Relaxed structures from a DFT study of a Si vacancy near the interface of SiO2 on 4H-SiC(11-20)

They can include metastable forms and reference structures, such as a clean host or a free molecule. Learned potentials proposed many of the starting structures, and made any amorphous part.

A periodic cell (C80H4O57Si105, charge +4), relaxed in r2SCAN:
246
Lattice="10.6618 0 0 0 10.0772 0 0.455 0.5969 26.1351" pbc="T T T"
C 8.114 2.089 0.519
Si 2.815 0.173 0.614
C 2.841 2.087 0.591
Si 6.398 7.567 0.6
Si 8.146 0.201 0.698
Si 4.584 5.177 0.705
Si 9.958 5.33 0.746
C 4.614 7.072 0.698
C 10.105 7.2 0.716
C 6.468 9.473 0.659
Si 1.034 2.629 0.756
Si 6.343 2.682 0.758
C 0.966 4.527 0.778
C 6.353 4.581 0.77
C 1.098 9.511 0.753
Si 1.24 7.671 0.893
Si 9.012 2.708 2.118
Si 5.444 0.079 2.185
Si 0.126 0.17 2.215
Si 3.71 2.667 2.187
C 9.039 4.628 2.244
Si 7.271 5.209 2.237
Si 9.13 7.763 2.171
C 3.669 9.629 2.202
C 8.985 9.623 2.236
C 5.479 1.99 2.268
C 0.111 2.054 2.256
C 3.718 4.577 2.254
Si 1.934 5.167 2.286
Si 3.789 7.754 2.274
C 2.046 7.043 2.404
Si 2.787 0.19 3.746
C 2.785 2.077 3.739
C 8.11 2.053 3.714
Si 8.106 0.138 3.78
Si 0.999 2.693 3.785
Si 6.355 2.682 3.758
C 1.011 4.577 3.811
C 6.367 4.608 3.764
Si 4.62 5.245 3.79
Si 9.904 5.217 3.791
C 9.875 7.119 3.762
C 4.818 7.225 3.83
Si 1.038 7.741 3.811
C 6.327 9.375 3.784
C 1.015 9.624 3.765
C 6.139 7.898 4.158
C 7.083 7.232 5.144
Si 0.12 0.198 5.308
Si 5.426 0.182 5.33
C 0.106 2.089 5.322
C 5.46 2.076 5.297
Si 3.67 2.71 5.28
Si 8.988 2.71 5.283
C 3.691 4.612 5.308
C 8.977 4.625 5.313
Si 1.902 5.219 5.329
Si 7.191 5.261 5.29
C 1.911 7.118 5.34
Si 8.962 7.786 5.271
C 3.664 9.644 5.308
C 9.002 9.65 5.314
Si 3.675 7.775 5.355
C 2.777 2.098 6.83
C 8.107 2.095 6.839
Si 6.338 2.718 6.845
C 6.331 4.617 6.843
Si 9.882 5.237 6.846
C 9.852 7.133 6.816
Si 2.768 0.206 6.851
Si 8.113 0.205 6.853
Si 0.995 2.719 6.857
C 0.999 4.607 6.866
Si 4.553 5.234 6.86
C 4.552 7.131 6.864
Si 0.992 7.758 6.859
Si 6.298 7.781 6.869
C 0.997 9.645 6.853
C 6.329 9.651 6.853
Si 5.434 0.205 8.398
Si 10.77 0.202 8.397
C 5.436 2.099 8.391
C 10.768 2.095 8.407
Si 3.655 2.72 8.373
Si 8.997 2.721 8.383
C 3.664 4.606 8.396
C 8.999 4.607 8.39
Si 1.886 5.238 8.402
Si 7.228 5.235 8.38
C 1.879 7.134 8.398
C 7.228 7.13 8.359
Si 3.654 7.759 8.396
Si 9.004 7.761 8.38
C 3.662 9.646 8.389
C 8.993 9.647 8.389
C 2.762 2.089 9.908
C 8.097 2.093 9.932
Si 0.987 2.724 9.947
Si 6.33 2.724 9.92
C 1.006 4.607 9.95
C 6.337 4.606 9.932
Si 4.56 5.238 9.927
Si 9.896 5.241 9.922
C 4.565 7.129 9.913
C 9.896 7.133 9.919
Si 1.005 7.761 9.939
Si 6.339 7.756 9.915
C 6.328 9.645 9.932
C 0.992 9.652 9.942
Si 2.767 10.273 9.93
Si 8.106 10.274 9.929
Si 3.638 2.718 11.424
C 7.261 7.128 11.444
Si 3.681 7.743 11.446
C 5.414 2.085 11.483
C 10.749 2.109 11.524
Si 8.982 2.726 11.461
C 3.677 4.595 11.473
C 9.015 4.606 11.468
Si 1.906 5.245 11.482
Si 7.246 5.237 11.453
C 1.909 7.136 11.471
Si 9.037 7.761 11.467
C 3.661 9.633 11.476
C 8.991 9.649 11.466
Si 5.426 10.265 11.47
Si 10.765 10.287 11.488
C 2.718 2.067 12.921
C 4.635 7.072 12.925
C 8.052 2.06 13.033
Si 6.331 2.73 12.956
C 6.354 4.583 13.031
Si 4.58 5.19 13.011
Si 9.936 5.263 12.989
C 9.939 7.145 13.016
Si 6.382 7.746 12.972
Si 1.058 7.779 13.023
C 6.301 9.643 13.004
C 0.985 9.653 13.027
Si 8.086 10.24 13.009
Si 2.747 10.268 12.999
Si 0.984 2.765 13.067
C 1.069 4.657 13.063
Si 3.497 2.659 14.436
Si 3.875 7.682 14.45
Si 8.961 2.763 14.48
C 9.032 4.636 14.498
Si 7.291 5.307 14.515
C 7.25 7.162 14.524
C 3.695 9.592 14.543
C 8.977 9.58 14.495
Si 10.692 10.245 14.54
C 10.711 2.064 14.599
C 3.717 4.526 14.613
Si 1.974 5.366 14.615
C 2.08 7.266 14.552
Si 9.016 7.72 14.556
Si 5.521 10.183 14.619
C 5.313 2.011 14.702
H 8.498 9.962 15.405
H 2.861 2.106 15.653
O 0.959 5.105 15.845
O 4.759 7.265 15.777
O 3.065 9.533 15.813
O 5.511 2.675 15.864
O 6.429 4.955 15.863
O 9.703 6.952 15.87
O 6.22 9.441 15.883
O 0.567 9.513 15.894
O 8.451 2.357 15.992
O 0.334 2.474 15.981
Si 4.95 4.336 16.035
Si 10.007 5.34 15.956
Si 6.315 7.79 16.037
Si 1.768 8.442 16.018
Si 9.689 2.818 16.985
O 9.598 4.439 17.242
O 1.692 7.612 17.37
O 4.335 4.576 17.468
O 6.964 7.421 17.46
O 9.73 2.046 18.354
Si 4.557 4.231 19.048
Si 1.769 7.763 18.995
Si 7.199 8.075 18.961
O 8.646 8.812 18.966
O 5.89 9.013 19.148
O 3.354 7.983 19.223
O 4.015 2.754 19.287
O 6.13 4.277 19.37
O 0.667 8.891 19.37
O 3.732 10.378 19.643
Si 9.34 2.068 19.93
O 1.428 6.441 19.866
Si 4.445 8.977 19.875
O 3.762 5.273 19.95
Si 9.862 9.162 20.006
O 7.783 2.4 20.122
O 1.722 1.96 20.248
O 7.224 7.041 20.19
Si 3.31 1.693 20.258
O 9.703 0.612 20.471
Si 6.901 3.634 20.649
O 10.178 3.161 20.764
Si 2.477 5.668 20.847
Si 1.009 2.937 21.319
O 7.765 4.796 21.343
O 1.753 4.364 21.445
O 9.733 8.339 21.383
O 4.65 8.592 21.43
Si 7.208 6.279 21.618
O 3.718 1.749 21.82
O 5.852 3.152 21.759
O 3.048 6.577 22.07
O 5.694 6.293 22.209
Si 4.455 7.318 22.402
Si 5.007 2.155 22.678
O 1.04 2.241 22.798
O 8.157 6.912 22.776
Si 9.012 8.282 22.811
O 5.862 0.845 23.05
O 7.993 9.491 23.15
Si 7.179 0.563 23.924
O 4.488 7.869 23.933
O 8.053 1.93 23.98
O 4.56 2.885 24.047
O 10.043 3.704 24.042
O 10.172 8.243 23.957
Si 0.873 3.085 24.154
O 2.222 4 24.354
O 7.603 4.491 24.417
Si 8.65 3.231 24.718
Si 3.648 3.661 25.101
Si 7.805 5.744 25.439
O 7.492 7.382 25.428
Si 4.023 8.363 25.372
Si 10.358 8.964 25.368
O 6.489 10.288 25.415
O 4.321 5.091 25.535
O 1.021 9.934 25.518
O 3.901 9.994 25.499
O 9.192 10.077 25.546
O 0.772 2.427 25.647
H 6.016 2.834 25.738
O 9.409 5.631 25.653
O 2.555 7.728 25.739
H 1.947 5.509 26.037

A periodic cell (C80H4O57Si105, charge +1, net moment 1 μB), relaxed in r2SCAN:
246
Lattice="10.6618 0 0 0 10.0772 0 0.455 0.5969 26.1351" pbc="T T T"
C 8.104 2.128 0.531
Si 2.811 0.169 0.631
C 2.824 2.085 0.594
C 6.443 9.52 0.642
Si 8.127 0.231 0.719
Si 4.576 5.197 0.721
C 4.557 7.086 0.664
Si 1.016 2.644 0.768
Si 6.339 2.748 0.762
C 0.94 4.546 0.795
C 6.344 4.614 0.832
Si 9.928 5.366 0.803
C 10.026 7.238 0.794
Si 6.331 7.633 0.769
C 1.082 9.518 0.788
Si 1.181 7.674 0.935
Si 5.454 0.216 2.137
Si 9.018 2.749 2.129
Si 0.113 0.183 2.243
Si 3.688 2.683 2.187
C 3.695 4.56 2.245
C 3.721 9.619 2.225
C 0.11 2.065 2.264
C 5.463 2.062 2.256
C 9.02 4.638 2.279
Si 1.926 5.172 2.299
Si 7.235 5.224 2.342
Si 3.801 7.71 2.279
Si 9 7.774 2.302
C 8.974 9.664 2.257
C 2.041 7.045 2.408
C 7.152 7.137 2.449
Si 2.805 0.178 3.747
C 2.791 2.065 3.739
C 8.128 2.11 3.722
Si 8.114 0.254 3.762
Si 1.005 2.689 3.795
Si 6.35 2.69 3.785
C 6.348 4.541 3.821
C 1.02 4.569 3.821
Si 4.6 5.188 3.786
Si 9.915 5.218 3.813
C 4.829 7.112 3.781
C 9.932 7.119 3.794
C 6.378 7.381 3.808
Si 1.055 7.725 3.834
C 1.031 9.616 3.765
C 7.15 7.104 5.141
Si 0.122 0.174 5.297
Si 5.456 0.219 5.329
C 0.121 2.061 5.322
C 5.462 2.071 5.313
Si 3.672 2.693 5.29
Si 9.016 2.703 5.304
C 3.692 4.577 5.316
C 9.016 4.583 5.33
Si 1.92 5.208 5.34
Si 7.233 5.189 5.328
C 1.965 7.105 5.336
Si 3.768 7.714 5.293
Si 8.973 7.727 5.273
C 3.724 9.608 5.263
C 8.967 9.624 5.281
Si 2.801 0.17 6.833
Si 8.13 0.178 6.845
C 2.794 2.062 6.826
C 8.125 2.068 6.837
C 4.585 7.097 6.845
C 9.888 7.112 6.817
Si 6.346 7.714 6.782
C 1.016 9.615 6.83
C 6.36 9.608 6.801
Si 1.014 2.69 6.864
Si 6.355 2.693 6.866
C 1.022 4.58 6.866
C 6.352 4.574 6.863
Si 4.578 5.203 6.86
Si 9.906 5.213 6.86
Si 1.029 7.726 6.85
C 7.25 7.105 8.329
C 5.458 2.061 8.387
C 10.79 2.067 8.402
Si 3.679 2.687 8.378
Si 9.015 2.693 8.392
C 3.687 4.574 8.388
C 9.022 4.58 8.388
Si 1.911 5.208 8.407
Si 7.248 5.209 8.393
C 1.908 7.105 8.388
Si 3.687 7.722 8.374
Si 9.024 7.73 8.373
C 3.681 9.612 8.364
C 9.016 9.619 8.37
Si 5.452 10.247 8.374
Si 10.793 10.251 8.39
C 2.788 2.058 9.901
C 8.12 2.066 9.921
Si 6.345 2.688 9.941
C 1.028 4.578 9.942
C 6.36 4.578 9.928
Si 4.582 5.203 9.93
Si 9.915 5.21 9.926
C 4.587 7.098 9.892
C 9.917 7.106 9.908
Si 1.027 7.73 9.931
Si 6.363 7.725 9.891
C 1.012 9.622 9.925
C 6.347 9.615 9.9
Si 2.789 10.243 9.919
Si 8.125 10.249 9.917
Si 1.014 2.691 9.956
Si 3.668 2.68 11.44
C 7.275 7.106 11.424
Si 3.703 7.712 11.431
C 9.005 9.622 11.449
C 5.446 2.066 11.478
C 10.774 2.081 11.512
Si 9.004 2.693 11.468
C 3.696 4.562 11.462
C 9.033 4.58 11.455
Si 1.929 5.21 11.484
Si 7.256 5.208 11.466
C 1.926 7.105 11.456
Si 9.047 7.736 11.456
C 3.678 9.603 11.45
Si 5.442 10.251 11.454
Si 10.782 10.259 11.478
C 2.737 2.035 12.917
C 4.646 7.036 12.9
C 8.085 2.048 12.995
Si 6.332 2.689 13.043
C 6.378 4.572 13.019
Si 4.596 5.159 13.013
Si 9.949 5.232 12.976
C 9.95 7.115 12.999
Si 1.071 7.744 13.016
Si 6.381 7.738 12.95
C 0.997 9.62 13.01
C 6.305 9.629 12.983
Si 2.764 10.233 12.994
Si 8.083 10.228 12.989
Si 1.019 2.726 13.071
C 1.08 4.623 13.053
Si 3.567 2.594 14.448
Si 8.973 2.731 14.45
Si 3.856 7.679 14.404
C 9.035 4.611 14.482
Si 7.286 5.3 14.502
C 2.072 7.207 14.536
C 7.259 7.16 14.499
Si 9.018 7.703 14.53
C 3.72 9.521 14.484
C 8.987 9.558 14.467
Si 10.696 10.218 14.519
C 5.356 2.039 14.569
C 10.719 2.037 14.594
C 3.724 4.498 14.598
Si 1.991 5.327 14.61
Si 5.448 10.22 14.585
H 8.493 9.936 15.371
H 2.865 2.075 15.637
O 4.758 7.258 15.738
O 0.958 5.054 15.834
O 3.059 9.477 15.81
O 6.201 9.462 15.837
O 5.469 2.691 15.883
O 6.435 5.006 15.864
Si 10.012 5.313 15.924
O 9.7 6.924 15.853
O 0.559 9.465 15.869
O 8.445 2.338 15.968
O 0.332 2.429 16.002
Si 4.988 4.283 16.004
Si 6.294 7.814 15.982
Si 1.782 8.406 15.971
Si 9.676 2.802 16.953
O 9.593 4.423 17.225
O 4.365 4.61 17.444
O 6.936 7.478 17.44
O 1.657 7.607 17.358
O 9.672 2.06 18.353
Si 7.159 8.109 18.933
Si 4.559 4.269 19.005
Si 1.726 7.778 18.962
O 8.605 8.855 18.992
O 3.306 8.01 19.238
O 5.851 9.044 19.157
O 4.031 2.789 19.293
O 6.123 4.332 19.389
O 0.627 8.902 19.376
O 3.693 10.411 19.634
O 1.39 6.453 19.841
Si 9.313 2.103 19.924
O 3.737 5.294 19.919
Si 4.401 9.008 19.867
Si 9.83 9.196 20.019
Si 3.305 1.736 20.246
O 1.717 2.004 20.247
O 7.764 2.448 20.172
O 7.19 7.08 20.178
O 9.684 0.651 20.48
Si 6.881 3.695 20.67
O 10.166 3.196 20.751
Si 2.455 5.694 20.808
Si 0.992 2.974 21.315
O 1.736 4.399 21.437
O 7.742 4.862 21.368
O 9.715 8.393 21.414
O 4.6 8.641 21.43
Si 7.169 6.346 21.619
O 3.716 1.777 21.81
O 5.82 3.23 21.778
O 3.008 6.61 22.034
O 5.649 6.345 22.195
Si 4.402 7.36 22.395
Si 4.995 2.198 22.676
O 1.02 2.287 22.798
O 8.089 7.004 22.785
Si 8.986 8.347 22.844
O 5.879 0.904 23.023
O 7.998 9.58 23.174
Si 7.18 0.659 23.942
O 4.395 7.885 23.927
O 8.047 2.034 23.958
O 10.039 3.765 24.047
O 10.13 8.27 24.001
O 4.534 2.894 24.053
Si 0.859 3.126 24.163
O 2.218 4.025 24.36
O 7.597 4.586 24.464
Si 8.641 3.315 24.743
Si 3.638 3.673 25.122
Si 3.954 8.35 25.391
Si 10.309 8.978 25.432
O 6.477 10.45 25.419
O 4.321 5.099 25.542
Si 7.8 5.813 25.54
O 3.863 9.991 25.5
O 9.181 10.14 25.549
O 0.758 2.453 25.644
O 7.538 7.451 25.618
O 0.99 9.941 25.559
H 6.012 2.899 25.745
O 9.409 5.642 25.689
O 2.468 7.743 25.745
H 1.911 5.536 26.051

A periodic cell (C80H4O57Si105, charge +1, net moment 1 μB), relaxed in r2SCAN:
246
Lattice="10.6618 0 0 0 10.0772 0 0.455 0.5969 26.1351" pbc="T T T"
C 8.117 2.085 0.519
Si 2.832 0.159 0.627
C 2.844 2.078 0.592
Si 6.434 7.537 0.645
Si 8.15 0.192 0.704
Si 4.586 5.172 0.713
C 4.629 7.064 0.695
C 10.112 7.199 0.709
C 6.478 9.457 0.661
Si 1.038 2.621 0.764
Si 6.344 2.675 0.769
C 0.967 4.52 0.777
C 6.355 4.57 0.772
Si 9.96 5.326 0.755
C 1.111 9.505 0.752
Si 1.252 7.664 0.896
Si 9.013 2.707 2.13
Si 5.469 0.073 2.208
Si 0.137 0.162 2.221
Si 3.716 2.662 2.196
C 3.72 4.565 2.249
C 9.038 4.63 2.243
Si 7.264 5.213 2.244
Si 9.147 7.768 2.177
C 3.685 9.618 2.202
C 9 9.623 2.231
C 0.114 2.049 2.255
C 5.483 1.991 2.268
Si 1.939 5.16 2.294
Si 3.804 7.732 2.292
C 2.048 7.034 2.4
C 2.791 2.071 3.737
C 8.114 2.056 3.709
Si 8.093 0.135 3.778
Si 2.801 0.18 3.757
Si 1.006 2.686 3.794
Si 6.356 2.688 3.771
C 1.015 4.57 3.809
C 6.37 4.617 3.766
Si 9.908 5.212 3.799
Si 4.619 5.262 3.791
C 9.88 7.114 3.756
C 4.777 7.211 3.839
Si 1.045 7.733 3.819
C 6.327 9.422 3.791
C 1.024 9.617 3.761
C 6.164 7.887 4.135
C 7.108 7.218 5.193
Si 0.12 0.187 5.312
Si 5.446 0.176 5.308
C 0.112 2.079 5.319
C 5.461 2.085 5.301
Si 3.679 2.711 5.29
Si 8.995 2.705 5.289
C 3.693 4.611 5.303
C 8.988 4.612 5.31
Si 1.908 5.22 5.338
Si 7.207 5.277 5.3
C 1.906 7.115 5.344
Si 3.692 7.762 5.335
Si 8.951 7.767 5.281
C 3.67 9.642 5.306
C 9.004 9.642 5.303
Si 2.778 0.198 6.85
C 2.783 2.094 6.828
C 8.113 2.091 6.833
C 6.342 4.617 6.841
C 9.857 7.127 6.817
C 1.001 9.639 6.848
C 6.332 9.65 6.847
Si 8.11 0.197 6.851
Si 1.002 2.711 6.865
Si 6.339 2.72 6.852
C 1.005 4.599 6.862
Si 4.562 5.237 6.862
Si 9.886 5.23 6.853
C 4.557 7.13 6.858
Si 0.993 7.75 6.863
Si 6.32 7.769 6.853
Si 5.441 0.202 8.392
Si 10.773 0.196 8.398
C 5.445 2.098 8.388
C 10.774 2.089 8.403
Si 3.665 2.714 8.382
Si 8.999 2.714 8.39
C 3.671 4.602 8.389
C 9.004 4.602 8.384
Si 1.894 5.232 8.407
Si 7.229 5.235 8.391
C 1.884 7.128 8.393
C 7.228 7.129 8.369
Si 3.664 7.754 8.39
Si 8.999 7.754 8.384
C 3.664 9.642 8.383
C 8.996 9.642 8.381
C 2.772 2.084 9.906
C 8.105 2.09 9.924
Si 6.329 2.714 9.943
C 1.011 4.601 9.943
C 6.343 4.603 9.928
Si 4.565 5.229 9.934
Si 9.898 5.233 9.925
C 4.566 7.123 9.904
C 9.899 7.128 9.913
Si 1.008 7.754 9.938
Si 6.342 7.754 9.918
C 0.994 9.646 9.935
C 6.327 9.644 9.923
Si 2.772 10.269 9.93
Si 8.105 10.272 9.927
Si 0.998 2.713 9.957
Si 3.653 2.704 11.445
C 7.259 7.129 11.441
Si 3.684 7.737 11.441
C 5.43 2.091 11.483
C 10.758 2.103 11.514
Si 8.988 2.715 11.47
C 3.679 4.586 11.466
C 9.017 4.603 11.457
Si 1.912 5.233 11.486
Si 7.239 5.231 11.468
C 1.909 7.127 11.462
Si 9.03 7.758 11.463
C 3.66 9.627 11.463
C 8.989 9.645 11.459
Si 5.426 10.276 11.468
Si 10.765 10.281 11.486
C 2.722 2.058 12.922
C 4.631 7.058 12.908
C 8.07 2.07 13.001
Si 6.317 2.711 13.047
C 6.362 4.593 13.022
Si 4.581 5.181 13.017
Si 9.933 5.253 12.979
C 9.934 7.136 13.005
Si 1.055 7.765 13.021
Si 6.365 7.761 12.961
C 0.982 9.641 13.019
C 6.289 9.652 12.997
Si 8.068 10.25 12.998
Si 2.748 10.255 13.004
Si 1.004 2.747 13.071
C 1.065 4.644 13.056
Si 3.841 7.701 14.411
Si 3.553 2.614 14.452
Si 8.96 2.751 14.454
C 9.021 4.631 14.486
Si 7.271 5.321 14.505
C 2.058 7.227 14.539
C 7.245 7.18 14.505
Si 9.004 7.723 14.537
C 3.705 9.543 14.494
C 8.972 9.579 14.478
Si 10.683 10.236 14.529
C 5.342 2.059 14.575
C 10.707 2.056 14.593
C 3.709 4.518 14.604
Si 1.976 5.347 14.611
Si 5.434 10.241 14.596
H 8.478 9.955 15.382
H 2.853 2.095 15.643
O 4.743 7.277 15.745
O 0.944 5.076 15.837
O 3.045 9.495 15.82
O 6.185 9.481 15.85
O 5.456 2.712 15.889
O 6.42 5.026 15.868
Si 9.998 5.332 15.928
O 9.685 6.944 15.861
O 0.545 9.478 15.88
O 8.441 2.355 15.977
O 0.33 2.454 15.997
Si 4.974 4.303 16.006
Si 6.28 7.833 15.983
Si 1.771 8.421 15.975
Si 9.678 2.821 16.952
O 9.586 4.44 17.231
O 6.932 7.488 17.435
O 1.669 7.605 17.357
O 4.357 4.622 17.454
O 9.703 2.068 18.347
Si 7.183 8.112 18.922
Si 4.566 4.249 19.003
Si 1.763 7.77 18.958
O 8.636 8.848 18.968
O 3.35 7.984 19.222
O 5.885 9.056 19.173
O 4.056 2.758 19.275
O 6.13 4.304 19.384
O 0.67 8.902 19.368
O 3.689 10.384 19.643
Si 9.336 2.089 19.914
O 3.751 5.252 19.948
O 1.426 6.457 19.858
Si 4.427 8.995 19.864
Si 9.864 9.187 19.991
O 7.78 2.414 20.149
Si 3.321 1.721 20.239
O 1.738 2.014 20.238
O 7.221 7.066 20.154
O 9.715 0.637 20.464
Si 6.899 3.657 20.653
O 10.175 3.179 20.759
Si 2.476 5.684 20.83
Si 1.006 2.968 21.315
O 7.768 4.827 21.332
O 9.742 8.372 21.377
O 4.625 8.622 21.427
O 1.73 4.402 21.458
Si 7.207 6.313 21.583
O 3.737 1.766 21.802
O 5.866 3.182 21.784
O 3.05 6.591 22.056
O 5.694 6.326 22.179
Si 4.45 7.341 22.394
Si 5.016 2.168 22.678
O 8.155 6.943 22.743
O 1.046 2.257 22.788
Si 9.016 8.306 22.803
O 5.872 0.858 23.047
O 7.999 9.514 23.14
Si 7.184 0.575 23.935
O 4.486 7.875 23.927
O 8.059 1.943 23.973
O 4.552 2.881 24.047
O 10.048 3.702 24.042
O 10.172 8.255 23.951
Si 0.879 3.089 24.157
O 2.23 4 24.35
O 7.615 4.498 24.415
Si 8.655 3.235 24.734
Si 3.651 3.654 25.116
O 7.494 7.373 25.424
Si 4.046 8.355 25.386
Si 10.364 8.966 25.374
O 6.504 10.295 25.414
O 4.328 5.086 25.531
Si 7.807 5.741 25.454
O 1.03 9.931 25.512
O 3.914 9.988 25.498
O 9.202 10.084 25.537
O 0.78 2.426 25.642
H 6.026 2.836 25.739
O 9.414 5.626 25.655
O 2.568 7.727 25.735
H 1.95 5.505 26.039

A periodic cell (C80H4O57Si105, net moment 2 μB), relaxed in r2SCAN:
246
Lattice="10.6618 0 0 0 10.0772 0 0.455 0.5969 26.1351" pbc="T T T"
C 8.086 2.124 0.538
C 6.369 9.535 0.543
Si 2.762 0.161 0.641
C 2.8 2.081 0.598
Si 8.065 0.218 0.734
Si 4.56 5.194 0.722
C 4.534 7.082 0.658
Si 0.995 2.638 0.782
Si 6.318 2.74 0.772
C 0.92 4.541 0.799
C 6.326 4.609 0.832
Si 9.908 5.362 0.817
C 10 7.234 0.802
Si 6.307 7.647 0.754
C 1.032 9.519 0.791
Si 1.153 7.676 0.939
Si 5.422 0.186 2.033
Si 3.681 2.677 2.188
Si 8.995 2.734 2.152
C 3.679 4.558 2.244
C 3.67 9.619 2.195
Si 0.056 0.174 2.265
C 0.091 2.058 2.276
C 5.445 2.054 2.254
C 9.005 4.629 2.287
Si 1.913 5.171 2.301
Si 7.22 5.222 2.342
Si 3.782 7.72 2.275
Si 8.97 7.781 2.312
C 8.892 9.664 2.302
C 2.022 7.042 2.406
C 7.135 7.131 2.437
Si 2.817 0.173 3.743
C 2.788 2.063 3.743
C 8.109 2.101 3.736
Si 1.002 2.682 3.801
Si 6.336 2.683 3.786
C 6.337 4.542 3.82
C 1.013 4.565 3.825
Si 4.592 5.191 3.782
Si 9.905 5.216 3.817
C 4.82 7.114 3.773
C 9.922 7.118 3.797
C 6.368 7.387 3.796
Si 1.046 7.728 3.836
C 1.025 9.615 3.771
Si 7.969 0.221 3.86
C 7.147 7.11 5.138
C 3.785 9.618 5.245
Si 0.125 0.166 5.308
Si 5.61 0.202 5.267
C 0.119 2.057 5.331
C 5.467 2.079 5.324
Si 3.687 2.684 5.293
Si 9.007 2.693 5.301
C 3.691 4.576 5.316
C 9.012 4.58 5.337
Si 1.923 5.209 5.337
Si 7.229 5.192 5.323
C 1.971 7.108 5.335
Si 3.78 7.73 5.285
Si 8.976 7.735 5.281
C 8.996 9.621 5.315
Si 2.844 0.166 6.813
C 2.803 2.06 6.83
C 8.13 2.062 6.848
C 4.592 7.099 6.844
C 9.897 7.107 6.825
Si 1.04 7.729 6.848
Si 6.353 7.725 6.787
C 1.048 9.617 6.834
C 6.376 9.609 6.85
Si 8.145 0.166 6.865
Si 1.022 2.685 6.862
Si 6.356 2.69 6.862
C 1.027 4.578 6.869
C 6.357 4.576 6.868
Si 4.583 5.205 6.854
Si 9.91 5.21 6.859
C 7.261 7.102 8.336
C 5.466 2.06 8.395
C 10.799 2.064 8.408
Si 3.689 2.683 8.375
Si 9.023 2.688 8.39
C 3.695 4.573 8.389
C 9.03 4.576 8.394
Si 1.919 5.206 8.403
Si 7.255 5.208 8.39
C 1.918 7.103 8.391
Si 3.699 7.724 8.369
Si 9.036 7.728 8.376
C 3.698 9.611 8.37
C 9.04 9.616 8.391
Si 0.155 10.248 8.388
Si 5.472 10.242 8.379
C 2.798 2.057 9.905
C 8.13 2.063 9.928
Si 6.354 2.686 9.94
C 1.037 4.576 9.945
C 6.369 4.576 9.932
Si 4.592 5.202 9.925
Si 9.924 5.207 9.924
C 4.598 7.096 9.893
C 9.929 7.102 9.915
Si 1.039 7.728 9.929
Si 6.375 7.726 9.892
C 1.028 9.62 9.933
C 6.36 9.615 9.918
Si 2.804 10.241 9.914
Si 8.139 10.245 9.924
Si 1.024 2.688 9.954
Si 3.678 2.678 11.439
C 7.287 7.104 11.43
Si 3.714 7.712 11.427
C 5.455 2.065 11.484
C 10.783 2.079 11.518
Si 9.013 2.69 11.467
C 3.705 4.561 11.463
C 9.043 4.578 11.459
Si 1.938 5.208 11.481
Si 7.265 5.206 11.464
C 1.938 7.103 11.46
Si 9.059 7.734 11.457
C 3.69 9.602 11.454
C 9.019 9.62 11.46
Si 5.456 10.249 11.458
Si 10.794 10.257 11.479
C 2.746 2.034 12.92
C 4.658 7.035 12.901
C 8.094 2.046 12.999
Si 6.34 2.687 13.043
C 6.388 4.57 13.022
Si 4.606 5.158 13.008
Si 9.958 5.23 12.975
C 9.961 7.112 13.004
Si 1.082 7.742 13.014
Si 6.393 7.738 12.95
C 1.009 9.619 13.016
C 6.316 9.628 12.992
Si 2.776 10.231 12.992
Si 8.095 10.226 12.993
Si 1.028 2.724 13.073
C 1.09 4.621 13.055
Si 3.576 2.592 14.447
Si 8.981 2.73 14.449
Si 3.867 7.678 14.401
C 9.045 4.61 14.483
Si 7.295 5.299 14.501
C 2.083 7.204 14.536
C 7.27 7.159 14.503
Si 9.03 7.701 14.531
C 3.732 9.519 14.484
C 8.998 9.556 14.474
Si 10.707 10.216 14.521
C 5.365 2.038 14.573
C 10.725 2.035 14.601
C 3.733 4.497 14.596
Si 2 5.324 14.606
Si 5.459 10.219 14.587
H 8.505 9.932 15.38
H 2.874 2.08 15.639
O 4.766 7.258 15.738
O 0.968 5.049 15.834
O 3.069 9.476 15.811
O 6.208 9.462 15.844
O 5.476 2.692 15.889
O 6.444 5.005 15.865
Si 10.022 5.31 15.922
O 9.71 6.922 15.857
O 0.569 9.463 15.874
O 8.443 2.341 15.967
O 0.331 2.422 16.017
Si 4.995 4.285 15.999
Si 6.302 7.814 15.98
Si 1.793 8.404 15.966
Si 9.669 2.802 16.958
O 9.601 4.424 17.227
O 4.366 4.619 17.437
O 6.938 7.48 17.442
O 1.669 7.6 17.351
O 9.632 2.066 18.361
Si 7.16 8.115 18.933
Si 4.558 4.276 18.996
Si 1.734 7.785 18.951
O 8.611 8.852 18.991
O 3.312 8.027 19.227
O 5.856 9.057 19.157
O 3.999 2.807 19.282
O 6.126 4.316 19.369
O 0.635 8.913 19.353
O 3.703 10.427 19.629
O 1.398 6.461 19.831
Si 9.294 2.101 19.939
O 3.751 5.313 19.91
Si 4.405 9.021 19.867
Si 9.842 9.193 20.013
Si 3.292 1.745 20.242
O 1.7 1.992 20.244
O 7.747 2.442 20.215
O 7.178 7.082 20.171
O 9.681 0.646 20.477
O 10.158 3.197 20.747
Si 6.865 3.705 20.677
Si 2.461 5.697 20.799
Si 0.984 2.972 21.314
O 1.741 4.394 21.407
O 7.733 4.875 21.36
O 9.758 8.372 21.398
O 4.59 8.647 21.428
Si 7.161 6.359 21.619
O 3.7 1.797 21.802
O 5.768 3.293 21.769
O 3.003 6.612 22.025
O 5.644 6.363 22.198
Si 4.39 7.369 22.401
Si 4.986 2.218 22.665
O 1.007 2.294 22.796
O 8.09 7.026 22.765
Si 9.006 8.356 22.822
O 5.917 0.939 22.914
O 8.043 9.621 23.077
Si 7.193 0.666 23.868
O 8.05 2.044 23.946
O 4.363 7.894 23.926
O 10.03 3.769 24.05
O 10.117 8.273 24.003
O 4.522 2.867 24.059
Si 0.848 3.129 24.171
O 2.216 4.016 24.349
O 7.589 4.588 24.462
Si 8.633 3.316 24.761
Si 3.627 3.656 25.133
O 6.461 10.364 25.281
Si 3.927 8.356 25.399
Si 10.275 8.974 25.445
O 4.312 5.085 25.538
Si 7.782 5.809 25.549
O 3.82 9.994 25.498
O 0.744 2.454 25.645
O 7.515 7.444 25.606
O 0.952 9.937 25.556
O 9.15 10.132 25.565
H 6.009 2.878 25.745
O 9.393 5.637 25.698
O 2.441 7.744 25.746
H 1.892 5.528 26.055
